Relaxed structures from a DFT study of an O vacancy near the interface of amorphous SiO2 on amorphous InGaZnO4 (model 2)

They can include metastable forms and reference structures, such as a clean host or a free molecule. Learned potentials proposed many of the starting structures, and made any amorphous part.

A reaction's end (Ga20H2In20O149SSi35Zn20), relaxed in r2SCAN:
247
Lattice="11 0 0 0 11 0 0 0 26.7144" pbc="T T T"
O 6.977 1.455 0.119
In 8.332 5.793 0.081
In 0.006 9.028 0.122
Zn 9.008 1.166 0.225
O 3.536 9.084 0.176
O 7.228 3.948 0.515
Zn 10.679 3.558 0.608
O 6.636 6.912 0.746
O 6.779 9.507 0.944
Zn 5.915 0.225 1.049
O 9.729 10.557 0.983
Ga 2.542 10.55 1.11
Zn 2.681 7.589 1.266
O 9.74 7.835 1.357
Zn 2.32 2.566 1.701
O 3.93 6.222 1.677
O 4.221 0.08 1.801
O 9.517 2.423 1.784
O 1.447 9.2 1.82
O 0.984 4.091 2.008
O 9.03 5.332 2.075
O 1.602 0.866 2.154
In 8.473 9.227 2.283
Zn 10.538 0.73 2.434
Zn 10.679 6.526 2.362
In 7.852 3.427 2.568
In 5.678 6.646 2.599
O 3.505 3.323 2.941
O 1.46 6.835 2.93
In 2.793 5.233 3.167
O 6.56 1.959 3.3
O 7.432 7.621 3.449
Ga 4.538 10.24 3.445
O 8.902 10.823 3.526
O 6.71 5.041 3.62
Ga 1.598 8.58 3.632
O 3.512 8.731 3.684
O 6.336 10.167 3.744
In 0.014 3.589 3.771
Ga 8.448 5.97 3.822
Zn 4.778 2.367 3.978
O 0.121 1.623 4.236
Zn 1.886 0.822 4.25
Ga 7.317 0.656 4.417
O 9.101 4.057 4.377
O 4.396 6.231 4.398
O 10.028 6.718 4.411
O 3.83 0.602 4.469
O 0.881 10.003 4.6
O 1.501 4.62 5.046
Zn 10.049 0.078 5.131
Zn 6.849 8.661 5.098
Ga 5.685 5.108 5.304
Ga 3.682 7.692 5.432
O 1.759 7.759 5.521
O 8.599 1.333 5.62
O 4.528 3.608 5.563
O 5 8.98 5.947
Ga 2.724 3.587 6.089
In 0.209 6.307 6.089
O 6.615 6.698 6.089
O 8.279 9.547 6.07
O 6.15 0.928 6.18
O 2.322 1.77 6.23
In 9.003 3.228 6.384
O 7 4.191 6.369
Ga 1.045 9.455 6.437
In 4.275 0.035 6.471
O 10.937 10.94 6.912
O 3.946 6.634 6.99
O 9.511 5.282 7.09
Zn 6.115 2.645 7.21
O 2.653 9.851 7.218
Zn 7.838 0.359 7.257
Ga 7.696 5.756 7.283
Ga 0.858 1.45 7.366
O 10.862 2.987 7.368
O 10.827 8.287 7.405
Zn 5.542 7.698 7.459
Ga 9.01 8.802 7.545
O 2.746 4.078 7.851
O 8.008 2.239 8.082
O 1.03 6.067 8.126
Ga 2.923 5.919 8.307
O 8.155 7.368 8.326
O 4.409 0.542 8.53
Zn 0.015 4.452 8.629
Zn 3.309 2.473 8.818
O 8.34 10.09 8.752
O 5.336 3.006 8.926
O 1.653 1.383 9.028
O 7.148 5.194 9.025
O 5.383 8.658 9.037
In 3.513 9.648 9.116
Ga 0.633 7.779 9.176
O 2.539 7.707 9.498
O 4.108 5.708 9.743
Ga 8.575 2.647 9.758
Ga 5.586 4.592 9.823
Ga 8.693 6.111 9.756
O 0.484 9.529 9.991
Zn 9.82 10.531 9.969
O 9.941 1.466 10.119
O 9.478 4.33 10.066
O 10.303 7.013 10.17
In 7.028 8.87 10.248
In 5.212 1.228 10.376
Ga 0.68 1.952 10.455
O 1.067 3.775 10.722
O 3.66 2.567 10.804
O 7.292 2.038 10.987
O 3.51 10.558 10.996
Ga 3.702 7.032 11.078
O 7.877 7.056 11.13
O 6.081 10.523 11.287
O 8.736 9.671 11.467
Ga 2.75 3.882 11.6
O 5.735 4.695 11.661
In 1.583 10.072 11.676
Zn 10.611 4.644 11.779
O 5.31 7.785 11.829
O 0.902 1.045 12.02
O 2.969 5.652 12.192
In 9.672 7.884 12.184
O 2.736 8.245 12.217
In 7.635 0.331 12.362
Zn 6.695 3.265 12.48
O 10.825 6.248 12.747
In 6.689 6.309 12.687
In 4.432 9.595 12.704
Zn 1.49 7.021 13.122
O 7.98 4.537 13.154
O 0.339 8.985 13.259
O 6.105 1.72 13.38
O 10.316 3.326 13.362
O 2.596 3.38 13.378
O 2.444 10.492 13.713
O 8.919 0.578 13.841
In 0.961 2.041 13.809
O 8.217 7.47 13.788
Si 9.115 4.051 14.228
In 3.496 5.034 14.207
O 5.598 10.387 14.208
O 5.355 6.107 14.379
Si 1.168 9.821 14.419
Si 5.618 0.923 14.717
H 9.604 5.253 14.861
O 0.159 10.998 14.935
O 2.252 6.51 15.006
Si 9.524 10.876 15.128
O 4.183 1.463 15.263
O 8.407 3.078 15.325
Si 8.303 7.931 15.336
O 9.042 9.363 15.393
O 4.166 8.169 15.56
O 1.646 2.326 15.665
Si 5.399 7.118 15.684
O 1.559 8.92 15.692
O 6.66 1.197 15.94
O 6.761 7.929 15.862
Si 2.635 7.762 15.982
Si 3.156 2.348 16.115
O 3.834 3.936 16.127
O 9.127 6.979 16.347
O 9.209 0.766 16.433
Si 8.057 1.896 16.376
S 0.007 4.692 16.88
O 5.112 6.119 16.923
Si 4.617 4.669 17.411
Si 9.414 5.916 17.524
O 2.644 7.544 17.568
O 3.134 1.992 17.682
O 8.026 2.464 17.89
O 5.839 3.759 17.874
O 8.052 5.111 17.877
H 0.199 4.132 18.086
O 0.754 0.867 18.532
Si 7.345 3.792 18.482
O 3.621 4.853 18.647
Si 2.064 1.817 18.867
O 9.837 6.673 18.878
Si 2.631 7.956 19.128
O 1.479 3.236 19.392
O 2.964 9.512 19.398
O 9.939 9.834 19.527
Si 10.892 0.155 19.724
O 1.198 7.526 19.688
O 2.983 1.109 20.001
O 3.728 7.115 19.95
O 7.362 3.778 20.1
Si 3.872 5.524 20.112
Si 10.869 6.743 20.109
O 9.95 1.269 20.465
Si 2.622 10.627 20.536
O 0.22 5.237 20.631
O 5.358 5.307 20.628
Si 1.369 4.092 20.77
O 1.033 10.621 20.755
Si 9.486 9.162 20.976
O 2.769 4.849 21.078
O 10.143 7.707 21.183
O 7.876 9.144 21.221
Si 6.519 4.445 21.325
Si 9.393 0.821 21.935
O 1.102 2.978 21.9
O 3.315 10.394 21.94
O 7.777 0.671 22.053
O 9.929 10.271 22.115
O 5.803 3.311 22.222
O 7.415 5.43 22.209
Si 7.325 10.123 22.419
O 5.746 9.902 22.476
O 9.991 1.841 23.024
Si 4.435 10.63 23.054
O 4.825 1.161 23.341
Si 0.487 2.418 23.272
O 9.657 5.1 23.435
O 8.642 7.459 23.439
Si 8.23 5.889 23.531
Si 5.269 2.681 23.592
O 7.922 9.865 23.914
O 1.344 1.28 24.055
O 3.921 3.409 24.18
O 0.544 3.614 24.335
O 0.954 6.122 24.303
O 3.87 9.987 24.414
Si 8.86 8.666 24.492
Si 10.796 5.017 24.551
O 6.435 2.834 24.719
O 3.246 7.403 24.826
O 7.504 5.577 24.909
O 10.344 9.048 24.897
Si 2.082 6.438 25.418
Si 4.009 8.72 25.398
O 5.598 8.403 25.454
Si 1.193 1.302 25.684
Si 3.451 3.564 25.718
O 2.76 5.007 25.919
O 8.157 8.149 25.889
O 10.219 5.013 26.086
O 10.77 1.871 26.207
O 2.369 2.404 26.268
Si 6.357 2.916 26.342
O 1.532 10.842 26.271
O 1.329 7.185 26.631
Si 6.707 8.28 26.593
O 4.756 3.197 26.652

A reaction's end (Ga20H2In20O149SSi35Zn20), relaxed in r2SCAN:
247
Lattice="11 0 0 0 11 0 0 0 26.7144" pbc="T T T"
O 6.977 1.442 0.14
In 8.357 5.772 0.064
In 10.992 9.043 0.095
Zn 9.018 1.171 0.23
O 3.526 9.065 0.177
O 7.244 3.936 0.508
Zn 10.707 3.541 0.609
O 6.676 6.897 0.742
O 6.789 9.482 0.92
Zn 5.894 0.177 0.993
O 9.734 10.563 0.994
Ga 2.54 10.539 1.114
Zn 2.658 7.573 1.251
O 9.737 7.84 1.335
Zn 2.341 2.568 1.706
O 3.942 6.24 1.686
O 4.224 0.07 1.8
O 9.529 2.425 1.786
O 1.437 9.194 1.82
O 1.002 4.091 2.011
O 9.049 5.339 2.078
O 1.616 0.869 2.159
In 8.48 9.244 2.28
Zn 10.553 0.741 2.445
Zn 10.69 6.553 2.357
In 7.875 3.443 2.574
In 5.7 6.663 2.596
O 1.473 6.842 2.94
O 3.52 3.333 2.951
In 2.82 5.247 3.184
O 6.588 2.003 3.351
O 7.45 7.643 3.454
Ga 4.553 10.267 3.462
O 8.923 10.838 3.538
O 6.733 5.065 3.635
Ga 1.614 8.596 3.639
O 3.523 8.759 3.7
In 0.04 3.613 3.786
Ga 8.47 5.988 3.827
O 6.354 10.195 3.753
Zn 4.801 2.399 4.002
O 0.145 1.645 4.249
Zn 1.905 0.842 4.261
Ga 7.345 0.677 4.429
O 9.126 4.073 4.395
O 4.422 6.258 4.409
O 10.05 6.73 4.423
O 3.847 0.632 4.486
O 0.901 10.022 4.615
Zn 10.072 0.096 5.149
O 1.526 4.642 5.071
Zn 6.868 8.684 5.107
Ga 5.711 5.138 5.323
Ga 3.706 7.719 5.445
O 1.781 7.783 5.535
O 8.62 1.347 5.649
O 4.548 3.642 5.581
O 5.019 9.014 5.958
Ga 2.75 3.617 6.125
In 0.24 6.33 6.105
O 6.637 6.725 6.115
O 8.308 9.563 6.072
O 6.168 0.964 6.223
O 2.344 1.8 6.271
In 9.017 3.248 6.404
O 7.021 4.217 6.402
In 4.29 0.081 6.499
Ga 1.074 9.485 6.455
O 10.97 10.973 6.934
O 3.967 6.666 7.01
O 9.535 5.307 7.125
O 2.679 9.886 7.244
Zn 7.851 0.389 7.28
Zn 6.139 2.68 7.268
Ga 7.713 5.785 7.317
Ga 0.875 1.49 7.406
O 10.872 3.024 7.407
O 10.859 8.313 7.423
Zn 5.557 7.737 7.476
Ga 9.037 8.825 7.55
O 2.804 4.107 7.888
O 8.029 2.274 8.127
O 1.056 6.082 8.158
Ga 2.965 5.945 8.345
O 8.191 7.396 8.345
O 4.408 0.616 8.569
Zn 10.949 4.521 8.648
O 8.371 10.121 8.753
Zn 3.333 2.502 8.863
O 5.392 3.042 9.008
O 5.417 8.728 9.039
O 1.648 1.452 9.084
O 7.188 5.221 9.063
In 3.54 9.697 9.142
Ga 0.665 7.807 9.195
O 2.576 7.726 9.504
Ga 8.576 2.703 9.809
O 4.179 5.743 9.782
Ga 8.719 6.158 9.795
Ga 5.652 4.621 9.923
O 0.519 9.57 10.001
Zn 9.853 10.576 9.96
O 9.94 1.507 10.155
O 9.486 4.377 10.166
O 10.339 7.058 10.212
In 7.056 8.937 10.259
In 5.251 1.315 10.427
Ga 0.664 2.008 10.506
O 3.668 2.63 10.854
O 1.001 3.802 10.919
O 3.519 10.602 11.019
O 7.345 2.147 11.105
Ga 3.722 7.061 11.092
O 7.893 7.118 11.14
O 6.116 10.602 11.295
O 8.765 9.746 11.463
Ga 2.716 3.891 11.683
In 1.592 10.126 11.699
O 5.902 4.706 11.755
O 5.319 7.83 11.837
Zn 10.53 4.663 12.004
O 0.885 1.094 12.079
O 3.007 5.67 12.221
In 9.686 7.965 12.192
O 2.734 8.266 12.208
In 7.675 0.383 12.406
Zn 6.933 3.362 12.707
In 6.719 6.397 12.735
In 4.443 9.626 12.698
O 10.786 6.329 12.865
Zn 1.498 7.054 13.106
O 0.361 9.051 13.28
O 6.213 1.77 13.49
O 2.575 3.424 13.471
O 8.045 4.744 13.554
O 8.124 7.713 13.709
O 2.498 10.501 13.725
O 9.035 0.665 13.832
In 0.878 2.115 13.848
O 10.35 3.588 13.806
In 3.567 5.065 14.22
O 5.647 10.385 14.175
O 5.367 6.172 14.418
Si 1.212 9.861 14.44
Si 5.671 0.893 14.753
Si 9.091 4.221 14.757
O 0.216 0.041 14.974
O 2.303 6.563 15
Si 9.577 10.944 15.141
O 4.223 1.444 15.256
Si 8.3 8.031 15.283
O 8.25 2.975 15.431
O 9.025 9.46 15.39
O 1.678 2.266 15.695
O 4.21 8.212 15.655
O 1.599 8.96 15.716
Si 5.429 7.14 15.751
H 0.966 5.484 15.94
O 6.803 7.929 15.927
O 6.659 1.012 16.045
Si 2.672 7.804 16.011
Si 3.207 2.307 16.128
O 3.843 3.91 16.141
O 9.226 7.021 16.098
H 0.862 3.557 16.367
O 9.267 0.785 16.48
Si 8.006 1.791 16.495
Si 9.41 5.615 16.91
S 0.7 4.749 17.042
O 5.114 6.103 16.956
Si 4.622 4.645 17.433
O 2.607 7.489 17.577
O 3.159 1.901 17.681
O 8.109 4.942 17.667
O 5.839 3.723 17.872
O 7.96 2.334 18.019
O 10.015 6.355 18.317
O 0.752 0.728 18.462
Si 7.355 3.761 18.459
O 3.615 4.786 18.659
Si 2.043 1.697 18.83
Si 2.52 7.873 19.149
O 1.415 3.103 19.308
O 2.918 9.409 19.442
O 9.855 9.754 19.367
Si 10.847 0.033 19.636
O 1.047 7.471 19.618
Si 10.713 6.562 19.738
O 2.931 1.006 19.994
O 3.574 7.015 20.005
O 7.36 3.908 20.068
Si 3.768 5.431 20.148
O 9.925 1.143 20.404
O 0.095 5.117 20.421
Si 2.551 10.538 20.554
Si 1.232 3.983 20.66
O 5.237 5.251 20.721
O 9.762 7.461 20.71
Si 9.306 9.005 20.747
O 0.955 10.501 20.705
O 2.628 4.724 21.038
O 7.708 9.068 21.069
Si 6.496 4.465 21.331
O 0.948 2.889 21.811
Si 9.374 0.638 21.857
O 9.819 10.038 21.948
O 7.751 0.572 21.957
O 3.201 10.377 21.993
O 5.883 3.263 22.223
O 7.362 5.482 22.208
Si 7.242 10.043 22.308
O 5.657 9.88 22.398
O 9.995 1.592 22.996
Si 4.384 10.617 23.044
Si 0.438 2.307 23.216
O 4.809 1.144 23.321
O 9.627 5.031 23.397
O 8.762 7.433 23.392
Si 8.244 5.892 23.502
Si 5.295 2.653 23.581
O 7.843 9.777 23.801
O 1.362 1.242 24.035
O 3.956 3.407 24.165
O 0.481 3.527 24.259
O 0.935 6.053 24.288
Si 8.86 8.672 24.429
O 3.885 9.979 24.432
Si 10.774 4.942 24.506
O 6.448 2.795 24.726
O 3.208 7.397 24.812
O 7.522 5.611 24.891
O 10.308 9.152 24.873
Si 2.055 6.411 25.4
Si 3.996 8.696 25.398
O 5.579 8.35 25.46
Si 1.205 1.29 25.665
Si 3.465 3.554 25.7
O 8.157 8.152 25.829
O 2.76 4.992 25.904
O 10.216 4.95 26.051
O 10.786 1.856 26.204
O 2.381 2.393 26.244
Si 6.364 2.899 26.347
O 1.539 10.832 26.27
O 4.763 3.195 26.648
O 1.3 7.168 26.611
Si 6.723 8.253 26.566

A reaction's end (Ga20H2In20O149SSi35Zn20), relaxed in r2SCAN:
247
Lattice="11 0 0 0 11 0 0 0 26.7144" pbc="T T T"
O 6.972 1.451 0.119
In 8.322 5.787 0.081
In 0.004 9.027 0.129
Zn 9.005 1.167 0.227
O 3.534 9.087 0.175
O 7.225 3.941 0.516
Zn 10.676 3.559 0.61
O 6.628 6.906 0.751
O 6.772 9.499 0.949
Zn 5.906 0.214 1.03
O 9.724 10.558 0.987
Ga 2.54 10.552 1.109
Zn 2.683 7.59 1.266
O 9.743 7.84 1.371
Zn 2.318 2.568 1.7
O 3.928 6.222 1.684
O 4.219 0.08 1.801
O 9.516 2.424 1.79
O 1.451 9.2 1.823
O 0.982 4.093 2.01
O 9.025 5.333 2.078
O 1.601 0.867 2.155
In 8.469 9.229 2.288
Zn 10.537 0.731 2.436
Zn 10.678 6.524 2.367
In 7.851 3.428 2.572
In 5.676 6.647 2.607
O 3.497 3.32 2.95
O 1.459 6.835 2.936
In 2.791 5.233 3.171
O 6.562 1.964 3.312
Ga 4.542 10.24 3.444
O 7.431 7.621 3.455
O 8.902 10.823 3.532
O 6.71 5.041 3.627
Ga 1.601 8.579 3.635
O 3.516 8.731 3.69
In 0.014 3.587 3.773
Ga 8.448 5.971 3.826
O 6.338 10.166 3.751
Zn 4.778 2.368 3.98
Zn 1.889 0.82 4.248
O 0.125 1.622 4.241
Ga 7.319 0.656 4.421
O 9.103 4.056 4.383
O 4.398 6.229 4.405
O 10.028 6.715 4.418
O 3.832 0.6 4.469
O 0.885 10.001 4.604
Zn 10.053 0.077 5.134
O 1.502 4.618 5.052
Zn 6.85 8.661 5.104
Ga 5.688 5.106 5.311
Ga 3.684 7.691 5.438
O 1.761 7.756 5.527
O 8.602 1.331 5.627
O 4.531 3.606 5.569
O 5.003 8.977 5.956
Ga 2.727 3.584 6.092
In 0.212 6.302 6.093
O 6.62 6.696 6.098
O 8.28 9.543 6.079
O 6.154 0.924 6.184
O 2.328 1.765 6.234
In 9.008 3.225 6.389
O 7.004 4.189 6.375
Ga 1.048 9.451 6.441
In 4.276 0.034 6.471
O 10.939 10.935 6.916
O 3.949 6.631 6.996
O 9.517 5.278 7.1
Zn 6.12 2.641 7.211
O 2.656 9.849 7.221
Zn 7.842 0.355 7.262
Ga 7.702 5.754 7.29
Ga 0.862 1.445 7.367
O 10.866 2.982 7.376
O 10.832 8.282 7.411
Zn 5.546 7.694 7.465
Ga 9.015 8.798 7.551
O 2.75 4.072 7.855
O 8.012 2.235 8.087
O 1.036 6.063 8.132
Ga 2.929 5.912 8.311
O 8.165 7.364 8.338
O 4.417 0.534 8.532
Zn 0.023 4.446 8.636
Zn 3.318 2.463 8.816
O 8.343 10.085 8.761
O 5.344 2.998 8.929
O 1.659 1.376 9.028
O 7.156 5.189 9.032
O 5.388 8.643 9.05
In 3.521 9.641 9.115
Ga 0.639 7.771 9.18
O 2.547 7.701 9.506
O 4.114 5.697 9.748
Ga 8.579 2.641 9.763
Ga 5.595 4.583 9.826
Ga 8.704 6.103 9.762
O 0.489 9.521 9.992
Zn 9.824 10.524 9.976
O 9.945 1.46 10.121
O 9.482 4.322 10.078
O 10.318 7 10.185
In 7.037 8.861 10.255
In 5.219 1.219 10.379
Ga 0.684 1.948 10.451
O 1.07 3.772 10.723
O 3.664 2.558 10.802
O 7.297 2.028 10.994
O 3.519 10.549 10.997
Ga 3.717 7.03 11.077
O 7.89 7.046 11.139
O 6.088 10.514 11.295
O 8.742 9.661 11.476
Ga 2.757 3.88 11.592
O 5.746 4.684 11.665
In 1.592 10.067 11.672
Zn 10.614 4.631 11.794
O 5.323 7.774 11.839
O 0.905 1.038 12.013
O 2.979 5.65 12.192
In 9.683 7.873 12.194
O 2.748 8.24 12.223
In 7.642 0.323 12.37
Zn 6.699 3.252 12.489
In 6.705 6.293 12.692
In 4.442 9.588 12.707
O 10.835 6.234 12.771
Zn 1.508 7.005 13.104
O 7.984 4.513 13.18
O 0.343 8.984 13.25
O 6.106 1.708 13.388
O 10.325 3.316 13.376
O 2.608 3.374 13.367
O 2.442 10.498 13.711
In 0.977 2.026 13.8
O 8.236 7.439 13.799
O 8.925 0.569 13.851
In 3.52 5.017 14.2
O 5.587 10.38 14.222
Si 9.118 4.021 14.251
O 5.376 6.08 14.384
Si 1.17 9.814 14.414
Si 5.609 0.917 14.725
H 9.598 5.209 14.914
O 0.165 10.987 14.946
O 2.252 6.477 15.018
Si 9.529 10.861 15.136
O 4.174 1.468 15.265
Si 8.32 7.911 15.345
O 8.428 3.041 15.351
O 9.056 9.343 15.381
O 4.178 8.146 15.524
O 1.64 2.36 15.653
Si 5.414 7.1 15.681
O 1.569 8.897 15.674
O 6.651 1.182 15.95
O 6.775 7.911 15.864
H 0.41 5.428 16.026
Si 2.652 7.75 15.97
Si 3.146 2.355 16.119
O 3.835 3.939 16.131
Si 8.052 1.863 16.397
O 9.151 6.979 16.371
O 9.198 0.727 16.451
O 5.118 6.117 16.928
S 0.115 4.734 17.137
Si 4.62 4.667 17.418
Si 9.421 5.934 17.569
O 2.677 7.546 17.555
O 3.114 1.989 17.679
O 8.088 5.059 17.845
O 8.011 2.425 17.913
O 5.846 3.756 17.865
O 0.739 0.864 18.538
Si 7.349 3.773 18.481
O 3.628 4.849 18.654
Si 2.045 1.822 18.87
O 9.72 6.701 18.954
Si 2.603 7.95 19.116
O 1.468 3.231 19.401
O 2.927 9.505 19.395
O 9.932 9.84 19.548
O 1.148 7.513 19.607
Si 10.881 0.165 19.738
O 2.977 1.102 19.99
O 3.682 7.112 19.965
O 7.35 3.794 20.098
Si 3.851 5.523 20.122
Si 10.838 6.749 20.118
O 9.935 1.276 20.48
Si 2.609 10.626 20.533
O 0.197 5.247 20.639
O 5.338 5.32 20.645
Si 1.342 4.094 20.761
O 1.023 10.637 20.773
Si 9.496 9.17 21.002
O 2.746 4.845 21.081
O 10.185 7.733 21.224
O 7.886 9.137 21.243
Si 6.507 4.454 21.326
O 1.073 2.991 21.905
O 3.318 10.383 21.929
Si 9.381 0.83 21.951
O 7.765 0.669 22.068
O 9.926 10.286 22.14
O 5.8 3.313 22.222
O 7.409 5.434 22.211
Si 7.324 10.117 22.434
O 5.746 9.893 22.485
O 9.972 1.854 23.041
Si 4.431 10.625 23.048
O 4.817 1.158 23.331
Si 0.472 2.427 23.278
O 9.648 5.096 23.444
O 8.636 7.455 23.449
Si 8.221 5.886 23.536
Si 5.264 2.677 23.588
O 7.916 9.861 23.931
O 1.331 1.284 24.056
O 3.917 3.405 24.18
O 0.538 3.617 24.349
O 0.946 6.126 24.309
O 3.865 9.986 24.411
Si 8.856 8.66 24.503
Si 10.789 5.019 24.558
O 6.428 2.827 24.718
O 3.242 7.402 24.827
O 7.49 5.571 24.912
O 10.341 9.042 24.907
Si 2.078 6.438 25.421
Si 4.006 8.72 25.396
O 5.595 8.401 25.457
Si 1.187 1.303 25.685
Si 3.447 3.562 25.718
O 2.758 5.007 25.92
O 8.154 8.139 25.9
O 10.213 5.017 26.094
O 10.765 1.871 26.214
O 2.364 2.403 26.269
Si 6.352 2.911 26.341
O 1.528 10.843 26.272
O 1.328 7.184 26.637
Si 6.701 8.273 26.597
O 4.752 3.195 26.652

A reaction's end (Ga20H2In20O149SSi35Zn20), relaxed in r2SCAN:
247
Lattice="11 0 0 0 11 0 0 0 26.7144" pbc="T T T"
O 6.99 1.525 0.131
In 8.392 5.915 0.145
In 10.996 9.038 0.068
Zn 8.999 1.152 0.203
O 3.486 9.053 0.178
O 7.193 4.048 0.541
Zn 10.672 3.55 0.6
O 6.664 7.036 0.752
O 6.784 9.634 0.957
O 9.736 10.537 0.959
Ga 2.543 10.538 1.099
O 9.695 7.755 1.23
Zn 2.65 7.565 1.267
Zn 6.048 0.429 1.389
O 9.505 2.401 1.746
Zn 2.317 2.542 1.72
O 3.929 6.209 1.659
O 4.225 0.052 1.793
O 1.409 9.194 1.803
O 0.988 4.059 1.994
O 1.592 0.847 2.13
O 9.061 5.31 2.083
In 8.474 9.185 2.248
Zn 10.529 0.712 2.419
Zn 10.673 6.535 2.355
In 7.848 3.411 2.537
In 5.681 6.634 2.578
O 3.556 3.313 2.89
O 1.46 6.822 2.905
O 6.542 1.825 3.138
In 2.804 5.21 3.153
O 7.449 7.592 3.438
Ga 4.511 10.192 3.426
O 8.898 10.775 3.502
O 6.705 5.01 3.601
Ga 1.593 8.569 3.62
O 3.503 8.683 3.659
O 6.315 10.126 3.734
In 0.021 3.579 3.779
Ga 8.455 5.941 3.826
Zn 4.776 2.312 3.949
Zn 1.875 0.795 4.242
O 0.107 1.598 4.204
O 3.823 0.568 4.449
Ga 7.311 0.6 4.395
O 9.082 4.033 4.352
O 4.402 6.203 4.402
O 10.037 6.715 4.386
O 0.88 9.984 4.602
O 1.539 4.598 5.018
Zn 10.048 0.053 5.114
Zn 6.853 8.626 5.091
Ga 5.695 5.086 5.291
Ga 3.686 7.656 5.435
O 4.562 3.552 5.536
O 1.773 7.747 5.509
O 8.584 1.313 5.575
O 4.989 8.955 5.934
O 6.142 0.92 6.141
Ga 2.748 3.535 6.053
In 0.243 6.299 6.053
O 6.629 6.703 6.089
O 8.276 9.538 6.063
O 2.315 1.725 6.199
In 8.976 3.204 6.348
O 7.001 4.195 6.379
Ga 1.06 9.439 6.444
In 4.267 0.015 6.457
O 10.928 10.915 6.912
O 3.951 6.615 7.027
O 9.519 5.277 7.058
Zn 7.823 0.355 7.231
Zn 6.087 2.638 7.189
O 2.657 9.834 7.239
Ga 0.855 1.434 7.349
O 10.856 2.967 7.283
Ga 7.706 5.768 7.281
O 10.865 8.262 7.43
Zn 5.538 7.698 7.458
Ga 9.063 8.819 7.52
O 2.786 4.012 7.817
O 7.999 2.227 8.066
O 1.069 6.05 8.139
Ga 2.946 5.819 8.312
O 8.246 7.378 8.349
O 4.412 0.547 8.525
Zn 10.924 4.473 8.477
O 8.392 10.109 8.735
Zn 3.331 2.426 8.824
O 5.382 2.998 8.944
O 1.633 1.403 9.02
O 7.106 5.269 9.03
O 5.427 8.68 9.029
In 3.542 9.643 9.127
Ga 0.669 7.734 9.2
O 2.57 7.715 9.605
Ga 8.574 2.656 9.737
Ga 5.586 4.59 9.834
O 4.018 5.592 9.843
Ga 8.686 6.115 9.759
Zn 9.902 10.56 9.92
O 9.481 4.344 9.998
O 9.945 1.49 10.099
O 0.48 9.45 10.051
In 7.122 8.917 10.17
O 10.421 6.843 10.272
In 5.261 1.216 10.362
Ga 0.672 2.016 10.442
O 3.692 2.553 10.815
O 1.118 3.808 10.783
O 7.348 2.06 11.046
O 3.548 10.559 11.03
Ga 3.632 7.051 11.116
O 7.934 7.093 11.148
O 6.171 10.515 11.322
Zn 10.824 5.067 11.462
O 8.838 9.707 11.467
Ga 2.827 3.92 11.586
O 5.814 4.71 11.701
In 1.611 10.074 11.707
O 5.279 7.736 11.799
O 0.87 1.026 11.954
In 9.709 7.925 12.219
In 7.785 0.348 12.343
O 2.906 5.699 12.261
O 2.767 8.318 12.4
Zn 6.634 3.235 12.514
In 4.583 9.591 12.628
In 6.67 6.371 12.665
O 10.816 6.272 12.914
Zn 1.494 7.078 13.246
O 2.797 3.348 13.374
O 8.079 4.329 13.402
O 0.34 9.028 13.353
O 6.271 1.681 13.523
O 10.474 3.026 13.685
In 1.308 1.863 13.77
O 8.172 7.492 13.771
O 2.257 10.781 13.826
O 8.743 0.401 14.115
Si 9.074 3.422 14.223
In 3.559 5.058 14.214
O 5.548 10.329 14.293
O 5.411 6.136 14.444
Si 1.117 9.883 14.519
Si 5.661 0.855 14.782
O 2.273 6.451 15.193
O 0.079 10.932 15.192
O 4.221 1.448 15.27
Si 8.328 7.793 15.343
Si 9.475 10.711 15.342
O 8.473 2.913 15.612
O 9.165 9.14 15.584
O 1.74 2.41 15.683
O 4.221 8.141 15.733
O 1.669 8.942 15.706
Si 5.459 7.101 15.773
O 6.836 7.882 15.979
O 6.587 1.108 16.119
Si 3.248 2.364 16.127
O 9.095 6.588 16.13
Si 2.679 7.763 16.082
O 3.962 3.911 16.193
H 0.843 5.215 16.341
Si 8 1.692 16.612
O 9.088 0.514 16.698
S 10.957 4.314 16.828
O 5.212 6.099 17.024
Si 9.509 5.771 17.44
Si 4.708 4.649 17.472
O 3.176 1.953 17.7
O 2.569 7.578 17.684
O 5.93 3.777 18.005
O 8.005 2.328 18.1
O 8.275 4.97 18.081
O 0.712 0.843 18.458
H 0.866 3.729 18.452
O 10.186 6.73 18.534
Si 7.415 3.717 18.647
O 3.634 4.821 18.658
Si 2.037 1.733 18.783
O 1.366 3.268 19.246
Si 2.655 7.997 19.237
O 9.856 9.812 19.416
O 3.044 9.544 19.513
Si 10.826 0.11 19.645
O 1.239 7.624 19.905
O 2.85 1.178 20.044
Si 10.877 6.793 19.992
O 3.742 7.089 19.998
Si 3.873 5.497 20.123
O 7.412 3.765 20.254
O 9.92 1.249 20.379
O 0.169 5.251 20.497
Si 2.565 10.667 20.594
O 5.338 5.248 20.658
O 0.969 10.566 20.666
Si 1.29 4.123 20.764
Si 9.333 9.139 20.849
O 9.894 7.628 20.949
O 2.715 4.803 21.031
O 7.734 9.168 21.114
Si 6.503 4.441 21.426
Si 9.336 0.791 21.844
O 1.006 2.931 21.777
O 7.718 0.685 21.921
O 9.843 10.222 21.982
O 3.202 10.571 22.028
O 5.773 3.281 22.26
O 7.326 5.48 22.305
Si 7.224 10.157 22.332
O 5.641 9.954 22.403
O 9.958 1.781 22.943
Si 4.383 10.674 23.11
Si 0.438 2.386 23.217
O 9.639 5.184 23.403
O 8.62 7.547 23.396
O 4.856 1.161 23.477
Si 8.221 5.98 23.569
Si 5.268 2.701 23.665
O 7.864 9.938 23.805
O 1.325 1.285 24.006
O 3.905 3.436 24.189
O 0.495 3.628 24.204
O 0.962 6.115 24.267
Si 8.82 8.773 24.445
O 3.803 9.961 24.412
Si 10.778 5.032 24.52
O 6.45 2.935 24.747
O 3.262 7.377 24.819
O 10.311 9.158 24.831
O 7.559 5.699 24.977
Si 2.073 6.435 25.404
Si 3.988 8.71 25.412
O 5.584 8.469 25.461
Si 1.182 1.299 25.653
Si 3.433 3.57 25.736
O 8.122 8.323 25.848
O 2.721 5.004 25.925
O 10.751 1.877 26.138
O 10.226 4.995 26.052
O 2.35 2.4 26.229
O 1.531 10.844 26.24
Si 6.361 2.979 26.379
O 1.304 7.203 26.59
Si 6.697 8.414 26.606
O 4.742 3.215 26.656
